Relaxed crystal structures

Pd2Sc23Ga7O48 (P1), relaxed in HSE06:
{"group": "P1", "cell": {"a": 8.732, "b": 8.771, "c": 14.657, "alpha": 90.05, "beta": 72.61, "gamma": 119.93}, "sites": [["Pd", "1a", 0.9398, 0.195, 0.1396], ["Pd", "1a", 0.2499, 0.124, 0.6255], ["Sc", "1a", 0.6329, 0.7236, 0.1547], ["Sc", "1a", 0.1229, 0.9076, 0.1562], ["Sc", "1a", 0.4372, 0.4654, 0.4013], ["Sc", "1a", 0.132, 0.976, 0.4018], ["Sc", "1a", 0.622, 0.1551, 0.403], ["Sc", "1a", 0.4371, 0.9629, 0.9065], ["Sc", "1a", 0.134, 0.4781, 0.9031], ["Sc", "1a", 0.6205, 0.6558, 0.9055], ["Sc", "1a", 0.0581, 0.7806, 0.8465], ["Sc", "1a", 0.3696, 0.2767, 0.8475], ["Sc", "1a", 0.8765, 0.0941, 0.8483], ["Sc", "1a", 0.0537, 0.2817, 0.3408], ["Sc", "1a", 0.3698, 0.7764, 0.345], ["Sc", "1a", 0.8786, 0.5942, 0.3447], ["Sc", "1a", 0.564, 0.0399, 0.0954], ["Sc", "1a", 0.8802, 0.5281, 0.0938], ["Sc", "1a", 0.3758, 0.3468, 0.0966], ["Sc", "1a", 0.9344, 0.7106, 0.6555], ["Sc", "1a", 0.6321, 0.2224, 0.6561], ["Sc", "1a", 0.1195, 0.4072, 0.6558], ["Sc", "1a", 0.5634, 0.5364, 0.5939], ["Sc", "1a", 0.8692, 0.0261, 0.5946], ["Sc", "1a", 0.3765, 0.8386, 0.5955], ["Ga", "1a", 0.0028, 0.9971, 0.9972], ["Ga", "1a", 0.7463, 0.8727, 0.3784], ["Ga", "1a", 0.5048, 0.2533, 0.2486], ["Ga", "1a", 0.7484, 0.3742, 0.8754], ["Ga", "1a", 0.0001, 0.4995, 0.4992], ["Ga", "1a", 0.2514, 0.6283, 0.124], ["Ga", "1a", 0.5018, 0.7508, 0.7493], ["O", "1a", 0.81, 0.0986, 0.3204], ["O", "1a", 0.5895, 0.7146, 0.3017], ["O", "1a", 0.9823, 0.8745, 0.3025], ["O", "1a", 0.8248, 0.6078, 0.7994], ["O", "1a", 0.5895, 0.2166, 0.8007], ["O", "1a", 0.9798, 0.371, 0.799], ["O", "1a", 0.3323, 0.8726, 0.0523], ["O", "1a", 0.1262, 0.5248, 0.0339], ["O", "1a", 0.4881, 0.6264, 0.0509], ["O", "1a", 0.6705, 0.6398, 0.4501], ["O", "1a", 0.9118, 0.0273, 0.4535], ["O", "1a", 0.5033, 0.8663, 0.4536], ["O", "1a", 0.1654, 0.3905, 0.1942], ["O", "1a", 0.4115, 0.7841, 0.1989], ["O", "1a", 0.02, 0.6312, 0.2003], ["O", "1a", 0.6764, 0.1434, 0.9479], ["O", "1a", 0.9058, 0.532, 0.9468], ["O", "1a", 0.515, 0.376, 0.9491], ["O", "1a", 0.0911, 0.2179, 0.907], ["O", "1a", 0.8759, 0.8708, 0.9063], ["O", "1a", 0.2208, 0.0014, 0.9071], ["O", "1a", 0.5887, 0.4678, 0.1593], ["O", "1a", 0.3754, 0.1255, 0.1604], ["O", "1a", 0.7289, 0.2571, 0.1569], ["O", "1a", 0.0869, 0.7184, 0.411], ["O", "1a", 0.8723, 0.3737, 0.4102], ["O", "1a", 0.2179, 0.5024, 0.4088], ["O", "1a", 0.9151, 0.7833, 0.0896], ["O", "1a", 0.1313, 0.126, 0.0873], ["O", "1a", 0.7793, 0.9921, 0.0812], ["O", "1a", 0.4167, 0.5344, 0.8377], ["O", "1a", 0.6261, 0.8795, 0.8407], ["O", "1a", 0.2818, 0.7491, 0.8357], ["O", "1a", 0.4131, 0.0342, 0.3394], ["O", "1a", 0.625, 0.3797, 0.3408], ["O", "1a", 0.2783, 0.2482, 0.3388], ["O", "1a", 0.3227, 0.3546, 0.5514], ["O", "1a", 0.0936, 0.9651, 0.5525], ["O", "1a", 0.4817, 0.1232, 0.5536], ["O", "1a", 0.1748, 0.8923, 0.6984], ["O", "1a", 0.4089, 0.284, 0.6984], ["O", "1a", 0.0178, 0.1247, 0.6986], ["O", "1a", 0.5889, 0.9664, 0.6581], ["O", "1a", 0.3745, 0.6193, 0.6579], ["O", "1a", 0.721, 0.7533, 0.6574], ["O", "1a", 0.9115, 0.2823, 0.5916], ["O", "1a", 0.1216, 0.6254, 0.5936], ["O", "1a", 0.7779, 0.4946, 0.592]]}

Pd2Sc23Ga7O48 (P1), relaxed in HSE06:
{"group": "P1", "cell": {"a": 8.536, "b": 8.729, "c": 12.27, "alpha": 90.13, "beta": 92.12, "gamma": 90}, "sites": [["Pd", "1a", 0.3048, 0.0866, 0.9739], ["Pd", "1a", 0.5011, 0.5003, 0.5005], ["Sc", "1a", 0.845, 0.5931, 0.4682], ["Sc", "1a", 0.8375, 0.594, 0.9705], ["Sc", "1a", 0.3418, 0.09, 0.4714], ["Sc", "1a", 0.6474, 0.9169, 0.0304], ["Sc", "1a", 0.1588, 0.408, 0.028], ["Sc", "1a", 0.6623, 0.9118, 0.53], ["Sc", "1a", 0.157, 0.4084, 0.5325], ["Sc", "1a", 0.0959, 0.1517, 0.2157], ["Sc", "1a", 0.5973, 0.6552, 0.2137], ["Sc", "1a", 0.0918, 0.1542, 0.7126], ["Sc", "1a", 0.5926, 0.6552, 0.7189], ["Sc", "1a", 0.904, 0.8472, 0.7841], ["Sc", "1a", 0.4007, 0.3369, 0.7859], ["Sc", "1a", 0.9073, 0.8432, 0.2834], ["Sc", "1a", 0.4072, 0.3418, 0.282], ["Sc", "1a", 0.1865, 0.7525, 0.1251], ["Sc", "1a", 0.6854, 0.2534, 0.1252], ["Sc", "1a", 0.1848, 0.7568, 0.627], ["Sc", "1a", 0.6882, 0.2521, 0.6257], ["Sc", "1a", 0.8142, 0.248, 0.8756], ["Sc", "1a", 0.3145, 0.749, 0.8759], ["Sc", "1a", 0.8187, 0.2448, 0.3754], ["Sc", "1a", 0.3142, 0.748, 0.3739], ["Ga", "1a", 0.9903, 0.9974, -0.0009], ["Ga", "1a", 0.4984, 0.4976, -0.0004], ["Ga", "1a", 0.0016, -0.0007, 0.4984], ["Ga", "1a", 0.5062, -0.0002, 0.2541], ["Ga", "1a", 0.0009, 0.4972, 0.2488], ["Ga", "1a", 0.498, 0.0028, 0.7496], ["Ga", "1a", -0.0002, 0.5024, 0.751], ["O", "1a", 0.5272, 0.0801, 0.113], ["O", "1a", 0.0041, 0.5787, 0.0966], ["O", "1a", 0.5139, 0.0796, 0.5903], ["O", "1a", 0.0076, 0.5829, 0.5948], ["O", "1a", 0.4828, 0.9333, 0.9025], ["O", "1a", 0.9931, 0.425, 0.9034], ["O", "1a", 0.4963, 0.9186, 0.4042], ["O", "1a", 0.9954, 0.4212, 0.4051], ["O", "1a", 0.3101, 0.1163, 0.2959], ["O", "1a", 0.8107, 0.6121, 0.2923], ["O", "1a", 0.312, 0.1205, 0.7561], ["O", "1a", 0.8086, 0.6183, 0.7917], ["O", "1a", 0.6879, 0.8836, 0.7077], ["O", "1a", 0.1874, 0.3886, 0.708], ["O", "1a", 0.6942, 0.8759, 0.2124], ["O", "1a", 0.1916, 0.3807, 0.2066], ["O", "1a", 0.3892, 0.8007, 0.2147], ["O", "1a", 0.8911, 0.3008, 0.2148], ["O", "1a", 0.389, 0.8006, 0.7131], ["O", "1a", 0.8879, 0.3081, 0.7126], ["O", "1a", 0.6137, 0.1986, 0.7844], ["O", "1a", 0.1107, 0.6999, 0.7867], ["O", "1a", 0.6135, 0.2022, 0.2963], ["O", "1a", 0.1126, 0.6936, 0.2872], ["O", "1a", 0.9686, 0.0659, 0.8436], ["O", "1a", 0.4711, 0.5653, 0.8468], ["O", "1a", 0.9733, 0.0639, 0.3455], ["O", "1a", 0.4711, 0.5648, 0.347], ["O", "1a", 0.0275, 0.9324, 0.154], ["O", "1a", 0.5267, 0.4342, 0.154], ["O", "1a", 0.0252, 0.9329, 0.6515], ["O", "1a", 0.529, 0.4345, 0.6534], ["O", "1a", 0.795, 0.1078, 0.0161], ["O", "1a", 0.2982, 0.606, 0.0179], ["O", "1a", 0.8033, 0.1081, 0.5192], ["O", "1a", 0.2993, 0.6061, 0.5171], ["O", "1a", 0.1912, 0.8872, 0.9818], ["O", "1a", 0.7002, 0.395, 0.9816], ["O", "1a", 0.203, 0.8923, 0.4817], ["O", "1a", 0.7043, 0.3961, 0.4847], ["O", "1a", 0.8578, 0.8282, 0.9516], ["O", "1a", 0.3611, 0.3215, 0.9513], ["O", "1a", 0.8652, 0.8269, 0.4522], ["O", "1a", 0.3634, 0.3303, 0.4524], ["O", "1a", 0.1164, 0.1757, 0.0453], ["O", "1a", 0.6296, 0.6761, 0.0466], ["O", "1a", 0.1337, 0.1743, 0.5432], ["O", "1a", 0.6378, 0.6713, 0.5491]]}

AuSc18Ga5O36 (P-3), relaxed in HSE06:
{"group": "P-3", "cell": {"a": 8.807, "c": 10.255}, "sites": [["Au", "1a", 0, 0, 0], ["Sc", "6g", 0.0427, 0.2702, 0.2975], ["Sc", "6g", 0.0663, 0.4412, 0.6275], ["Sc", "6g", 0.1114, 0.7059, 0.0396], ["Ga", "1b", 0, 0, 0.5], ["Ga", "2d", "1/3", "2/3", 0.3346], ["Ga", "2d", "1/3", "2/3", 0.8302], ["O", "6g", 0.0259, 0.2278, 0.1009], ["O", "6g", 0.027, 0.1862, 0.6214], ["O", "6g", 0.125, 0.4841, 0.4331], ["O", "6g", 0.1468, 0.5093, 0.9513], ["O", "6g", 0.1504, 0.6907, 0.2359], ["O", "6g", 0.1746, 0.6939, 0.7084]]}
